Relaxed crystal structures

BaCaO2 (Pnma), relaxed in r2SCAN+rVV10:
{"group": "Pnma", "cell": {"a": 6.232, "b": 3.695, "c": 12.08}, "sites": [["Ba", "4c", 0.0907, 0.25, 0.1417], ["Ca", "4c", 0.4126, 0.25, 0.8924], ["O", "4c", 0.156, 0.25, 0.752], ["O", "4c", 0.2165, 0.25, 0.4822]]}

CsBO2 (Pnma), relaxed in r2SCAN+rVV10:
{"group": "Pnma", "cell": {"a": 4.461, "b": 4.28, "c": 14.952}, "sites": [["Cs", "4c", 0.2549, 0.25, 0.5862], ["B", "4c", 0.204, 0.25, 0.298], ["O", "4c", 0.8933, 0.25, 0.2768], ["O", "4c", 0.2815, 0.25, 0.3832]]}

TlBO2 (Pnma), relaxed in r2SCAN+rVV10:
{"group": "Pnma", "cell": {"a": 4.338, "b": 3.446, "c": 15.88}, "sites": [["Tl", "4c", 0.2395, 0.25, 0.5805], ["B", "4c", 0.2565, 0.25, 0.2935], ["O", "4c", 0.936, 0.25, 0.2795], ["O", "4c", 0.3565, 0.25, 0.3723]]}

RbBO2 (Pnma), relaxed in r2SCAN+rVV10:
{"group": "Pnma", "cell": {"a": 4.429, "b": 3.929, "c": 14.371}, "sites": [["Rb", "4c", 0.258, 0.25, 0.5849], ["B", "4c", 0.2008, 0.25, 0.3002], ["O", "4c", 0.8883, 0.25, 0.2783], ["O", "4c", 0.2793, 0.25, 0.3887]]}

MoO3 (Pnma), relaxed in r2SCAN+rVV10:
{"group": "Pnma", "cell": {"a": 6.055, "b": 3.688, "c": 8.546}, "sites": [["Mo", "4c", 0.1966, 0.25, 0.0942], ["O", "4c", 0.3792, 0.25, 0.2486], ["O", "4c", 0.3624, 0.25, 0.9374], ["O", "4c", 0.9045, 0.25, 0.9196]]}

FrBO2 (Pnma), relaxed in r2SCAN+rVV10:
{"group": "Pnma", "cell": {"a": 4.471, "b": 4.428, "c": 15.227}, "sites": [["Fr", "4c", 0.254, 0.25, 0.5871], ["B", "4c", 0.2062, 0.25, 0.2971], ["O", "4c", 0.8959, 0.25, 0.2763], ["O", "4c", 0.2837, 0.25, 0.3806]]}

CsBO2 (P41212), relaxed in r2SCAN+rVV10:
{"group": "P4_12_12", "cell": {"a": 4.425, "c": 29.58}, "sites": [["Cs", "8b", 0.2418, 0.7489, 0.4562], ["B", "8b", 0.7019, 0.2498, 0.3993], ["O", "8b", 0.3891, 0.2488, 0.3889], ["O", "8b", 0.7826, 0.2494, 0.4423]]}
